Relaxed structures from a DFT study of Rh(cyclo[C(CH2)CHCHCHCH]) adsorbed on Rh(111)

They can include metastable forms and reference structures, such as a clean host or a free molecule. Learned potentials proposed many of the starting structures, and made any amorphous part.

A slab (C6H6Rh65), relaxed in rev-vdW-DF2 with the first 32 atoms held:
77
Lattice="10.7803 0 0 -5.3901 9.336 0 0 0 25" pbc="T T F"
Rh 0 1.556 6
Rh 2.695 1.556 6
Rh 5.39 1.556 6
Rh 8.085 1.556 6
Rh -1.347 3.89 6
Rh 1.347 3.89 6
Rh 4.043 3.89 6
Rh 6.738 3.89 6
Rh -2.695 6.224 6
Rh 0 6.224 6
Rh 2.695 6.224 6
Rh 5.39 6.224 6
Rh -4.043 8.558 6
Rh -1.348 8.558 6
Rh 1.348 8.558 6
Rh 4.043 8.558 6
Rh 1.347 0.778 8.2
Rh 4.043 0.778 8.2
Rh 6.738 0.778 8.2
Rh 9.433 0.778 8.2
Rh 0 3.112 8.2
Rh 2.695 3.112 8.2
Rh 5.39 3.112 8.2
Rh 8.085 3.112 8.2
Rh -1.347 5.446 8.2
Rh 1.347 5.446 8.2
Rh 4.043 5.446 8.2
Rh 6.738 5.446 8.2
Rh -2.695 7.78 8.2
Rh 0 7.78 8.2
Rh 2.695 7.78 8.2
Rh 5.39 7.78 8.2
Rh -1.348 2.339 10.361
Rh 1.345 2.341 10.367
Rh 4.033 2.337 10.361
Rh 6.738 2.348 10.358
Rh -2.701 4.694 10.388
Rh -0.003 4.671 10.36
Rh 2.692 4.672 10.356
Rh 5.39 4.681 10.383
Rh -1.365 7 10.372
Rh 1.343 6.999 10.364
Rh 4.048 6.999 10.384
Rh 6.719 6.997 10.419
Rh -5.376 9.326 10.387
Rh -2.709 9.332 10.373
Rh -0.016 9.331 10.361
Rh 2.706 9.335 10.357
Rh 5.395 1.546 12.521
Rh -0.002 1.593 12.529
Rh 2.695 1.583 12.52
Rh 8.084 1.565 12.527
Rh 4.093 3.814 12.518
Rh -1.323 3.887 12.527
Rh 6.767 3.858 12.523
Rh 0.012 6.224 12.52
Rh 2.639 6.312 12.526
Rh -1.331 8.576 12.508
Rh 1.335 8.58 12.521
Rh 4.013 8.613 12.527
Rh 1.356 3.906 12.568
Rh -2.683 6.204 12.689
Rh -4.063 8.587 12.683
Rh 5.324 6.194 12.764
Rh 3.492 5.131 14.479
C -3.401 6.018 14.717
C -2.44 7.088 14.679
C -4.586 8.074 14.713
C -3.177 8.368 14.676
C 6.015 6.601 14.779
H -1.417 7.007 15.049
H -2.734 9.295 15.044
H 7.586 5.027 15.128
H 5.442 8.751 15.124
C 4.946 5.986 15.579
H 5.285 5.125 16.185
H 4.363 6.714 16.175

A slab (C6H6Rh65), relaxed in rev-vdW-DF2 with the first 32 atoms held:
77
Lattice="10.7803 0 0 -5.3901 9.336 0 0 0 25" pbc="T T F"
Rh 0 1.556 6
Rh 2.695 1.556 6
Rh 5.39 1.556 6
Rh 8.085 1.556 6
Rh -1.347 3.89 6
Rh 1.347 3.89 6
Rh 4.043 3.89 6
Rh 6.738 3.89 6
Rh -2.695 6.224 6
Rh 0 6.224 6
Rh 2.695 6.224 6
Rh 5.39 6.224 6
Rh -4.043 8.558 6
Rh -1.348 8.558 6
Rh 1.348 8.558 6
Rh 4.043 8.558 6
Rh 1.347 0.778 8.2
Rh 4.043 0.778 8.2
Rh 6.738 0.778 8.2
Rh 9.433 0.778 8.2
Rh 0 3.112 8.2
Rh 2.695 3.112 8.2
Rh 5.39 3.112 8.2
Rh 8.085 3.112 8.2
Rh -1.347 5.446 8.2
Rh 1.347 5.446 8.2
Rh 4.043 5.446 8.2
Rh 6.738 5.446 8.2
Rh -2.695 7.78 8.2
Rh 0 7.78 8.2
Rh 2.695 7.78 8.2
Rh 5.39 7.78 8.2
Rh 2.708 0.004 10.37
Rh 5.394 0.009 10.4
Rh 10.775 0.005 10.365
Rh 1.35 2.333 10.364
Rh 4.062 2.319 10.391
Rh 6.722 2.322 10.363
Rh 9.417 2.337 10.365
Rh -0.009 4.685 10.366
Rh 2.686 4.669 10.365
Rh 5.38 4.665 10.357
Rh 8.074 4.667 10.375
Rh -4.041 7.009 10.361
Rh -1.35 7.018 10.375
Rh 1.338 7.017 10.381
Rh 4.031 7.005 10.354
Rh 2.667 9.322 10.379
Rh 8.144 1.501 12.486
Rh 0.009 1.563 12.537
Rh 2.663 1.588 12.522
Rh 1.321 3.895 12.53
Rh 4.022 3.925 12.527
Rh 6.684 3.965 12.53
Rh -2.711 6.238 12.541
Rh -0.014 6.193 12.52
Rh 2.698 6.218 12.525
Rh 5.379 6.242 12.523
Rh 4.059 8.543 12.522
Rh -4.054 8.563 12.525
Rh -1.377 3.884 12.602
Rh -1.369 8.59 12.585
Rh 1.374 8.556 12.743
Rh 5.382 1.615 12.777
Rh 7.71 2.848 14.474
C -0.886 8.888 14.609
C 0.363 8.104 14.663
C 4.904 0.974 14.769
H 0.376 7.043 14.932
C 1.477 8.988 14.873
H -1.782 8.521 15.125
C 6.316 0.993 15.182
H 4.204 1.683 15.221
H 2.438 8.671 15.281
C 6.887 1.91 16.114
H 6.212 2.603 16.633
H 7.738 1.554 16.711

A slab (C6H6Rh65), relaxed in rev-vdW-DF2 with the first 32 atoms held:
77
Lattice="10.7803 0 0 -5.3901 9.336 0 0 0 25" pbc="T T F"
Rh 0 1.556 6
Rh 2.695 1.556 6
Rh 5.39 1.556 6
Rh 8.085 1.556 6
Rh -1.347 3.89 6
Rh 1.347 3.89 6
Rh 4.043 3.89 6
Rh 6.738 3.89 6
Rh -2.695 6.224 6
Rh 0 6.224 6
Rh 2.695 6.224 6
Rh 5.39 6.224 6
Rh -4.043 8.558 6
Rh -1.348 8.558 6
Rh 1.348 8.558 6
Rh 4.043 8.558 6
Rh 1.347 0.778 8.2
Rh 4.043 0.778 8.2
Rh 6.738 0.778 8.2
Rh 9.433 0.778 8.2
Rh 0 3.112 8.2
Rh 2.695 3.112 8.2
Rh 5.39 3.112 8.2
Rh 8.085 3.112 8.2
Rh -1.347 5.446 8.2
Rh 1.347 5.446 8.2
Rh 4.043 5.446 8.2
Rh 6.738 5.446 8.2
Rh -2.695 7.78 8.2
Rh 0 7.78 8.2
Rh 2.695 7.78 8.2
Rh 5.39 7.78 8.2
Rh 2.688 0.005 10.366
Rh 5.381 0.015 10.36
Rh 8.079 0.005 10.356
Rh 1.346 2.349 10.367
Rh 9.428 2.335 10.354
Rh 4.041 2.355 10.375
Rh 6.728 2.365 10.393
Rh -0.007 4.666 10.36
Rh 2.698 4.667 10.383
Rh 5.388 4.675 10.388
Rh 8.069 4.659 10.382
Rh -1.366 6.994 10.374
Rh 1.356 6.989 10.369
Rh 4.051 6.995 10.374
Rh 6.735 6.979 10.409
Rh 5.39 9.334 10.358
Rh 5.378 1.533 12.517
Rh 8.086 1.549 12.525
Rh -0.007 1.556 12.524
Rh 2.669 1.57 12.529
Rh -1.388 3.819 12.518
Rh 0.019 6.321 12.53
Rh 2.656 6.263 12.526
Rh -4.044 8.589 12.528
Rh -1.369 8.59 12.536
Rh 1.342 8.578 12.521
Rh 4.032 8.592 12.519
Rh 1.304 3.91 12.568
Rh 4.019 3.874 12.602
Rh -2.644 6.227 12.585
Rh 6.713 3.885 12.712
Rh 5.368 6.268 12.662
Rh -0.944 5.138 14.487
C 4.534 4.159 14.63
C 4.505 5.63 14.649
C 5.964 3.776 14.732
C 5.85 6.132 14.734
C 6.762 4.978 14.855
H 3.623 6.197 14.959
H 6.121 7.109 15.139
H 6.27 2.826 15.177
H 3.772 3.589 15.172
C -2.704 5.095 15.484
H 8.363 4.17 16.034
H -2.641 5.994 16.126

A slab (C6H6Rh65), relaxed in rev-vdW-DF2 with the first 32 atoms held:
77
Lattice="10.7803 0 0 -5.3901 9.336 0 0 0 25" pbc="T T F"
Rh 0 1.556 6
Rh 2.695 1.556 6
Rh 5.39 1.556 6
Rh 8.085 1.556 6
Rh -1.347 3.89 6
Rh 1.347 3.89 6
Rh 4.043 3.89 6
Rh 6.738 3.89 6
Rh -2.695 6.224 6
Rh 0 6.224 6
Rh 2.695 6.224 6
Rh 5.39 6.224 6
Rh -4.043 8.558 6
Rh -1.348 8.558 6
Rh 1.348 8.558 6
Rh 4.043 8.558 6
Rh 1.347 0.778 8.2
Rh 4.043 0.778 8.2
Rh 6.738 0.778 8.2
Rh 9.433 0.778 8.2
Rh 0 3.112 8.2
Rh 2.695 3.112 8.2
Rh 5.39 3.112 8.2
Rh 8.085 3.112 8.2
Rh -1.347 5.446 8.2
Rh 1.347 5.446 8.2
Rh 4.043 5.446 8.2
Rh 6.738 5.446 8.2
Rh -2.695 7.78 8.2
Rh 0 7.78 8.2
Rh 2.695 7.78 8.2
Rh 5.39 7.78 8.2
Rh 5.383 0.001 10.37
Rh -1.347 2.332 10.365
Rh 1.345 2.336 10.364
Rh 4.034 2.336 10.37
Rh 6.732 2.337 10.366
Rh -0.004 4.671 10.364
Rh 2.699 4.677 10.375
Rh 5.381 4.678 10.365
Rh 8.079 4.677 10.365
Rh -4.048 7.025 10.38
Rh -1.352 7.008 10.365
Rh 1.35 7.009 10.368
Rh 4.039 7.006 10.369
Rh -5.379 9.326 10.389
Rh -2.715 9.33 10.385
Rh 2.694 9.331 10.365
Rh -0.006 1.574 12.534
Rh 2.69 1.566 12.527
Rh 5.384 1.564 12.535
Rh 8.072 1.571 12.533
Rh -1.353 3.895 12.532
Rh 1.339 3.897 12.535
Rh 4.039 3.884 12.548
Rh 6.733 3.881 12.533
Rh -2.688 6.23 12.531
Rh -0.006 6.225 12.535
Rh 5.455 6.17 12.519
Rh -1.349 8.56 12.533
Rh 1.325 8.57 12.54
Rh 4.012 8.648 12.522
Rh 2.628 6.197 12.581
Rh -4.036 8.566 12.749
Rh 4.13 7.057 14.469
C -3.896 8.665 14.89
H 1.544 0.407 15.104
H -2.935 8.18 15.111
C 5.764 8.016 15.575
H 9.625 0.326 15.769
H 6.44 5.875 15.793
C 4.5 8.622 15.949
C 5.666 6.621 15.96
C 4.397 6.397 16.58
C 3.676 7.636 16.573
H 4.038 5.449 16.973
H 2.673 7.795 16.96

A slab (C6H6Rh65), relaxed in rev-vdW-DF2 with the first 32 atoms held:
77
Lattice="10.7803 0 0 -5.3901 9.336 0 0 0 25" pbc="T T F"
Rh 0 1.556 6
Rh 2.695 1.556 6
Rh 5.39 1.556 6
Rh 8.085 1.556 6
Rh -1.347 3.89 6
Rh 1.347 3.89 6
Rh 4.043 3.89 6
Rh 6.738 3.89 6
Rh -2.695 6.224 6
Rh 0 6.224 6
Rh 2.695 6.224 6
Rh 5.39 6.224 6
Rh -4.043 8.558 6
Rh -1.348 8.558 6
Rh 1.348 8.558 6
Rh 4.043 8.558 6
Rh 1.347 0.778 8.2
Rh 4.043 0.778 8.2
Rh 6.738 0.778 8.2
Rh 9.433 0.778 8.2
Rh 0 3.112 8.2
Rh 2.695 3.112 8.2
Rh 5.39 3.112 8.2
Rh 8.085 3.112 8.2
Rh -1.347 5.446 8.2
Rh 1.347 5.446 8.2
Rh 4.043 5.446 8.2
Rh 6.738 5.446 8.2
Rh -2.695 7.78 8.2
Rh 0 7.78 8.2
Rh 2.695 7.78 8.2
Rh 5.39 7.78 8.2
Rh 1.347 2.329 10.36
Rh 4.036 2.34 10.365
Rh 6.719 2.337 10.387
Rh 9.419 2.331 10.364
Rh -2.707 4.687 10.378
Rh -0.009 4.677 10.36
Rh 2.697 4.676 10.369
Rh 5.391 4.691 10.388
Rh -4.045 7.005 10.384
Rh -1.36 7.005 10.379
Rh 1.345 7.003 10.366
Rh 4.059 6.997 10.386
Rh -5.383 9.324 10.381
Rh -2.703 9.332 10.378
Rh -0.016 9.334 10.354
Rh 2.687 9.324 10.38
Rh -0.019 1.584 12.525
Rh 2.678 1.592 12.53
Rh 8.076 1.557 12.546
Rh -1.339 3.875 12.523
Rh 1.339 3.894 12.53
Rh 4.024 3.901 12.532
Rh 6.729 3.861 12.523
Rh 0.017 6.206 12.53
Rh 2.683 6.217 12.536
Rh -1.378 8.549 12.49
Rh 4.003 8.582 12.527
Rh 5.377 1.587 12.573
Rh -2.665 6.2 12.606
Rh 1.366 8.543 12.571
Rh -4.062 8.604 12.601
Rh 5.403 6.239 12.722
Rh -0.125 9.267 14.507
C 6.304 5.926 14.719
C -3.028 6.229 14.703
C 5.587 7.172 14.718
C -4.204 8.272 14.7
C -2.876 7.675 14.839
H 5.914 4.99 15.121
H 4.583 7.306 15.123
H -2.309 5.546 15.164
H -4.431 9.236 15.164
C -1.714 8.341 15.423
H -1.091 7.635 16.008
H -2.01 9.23 16.017
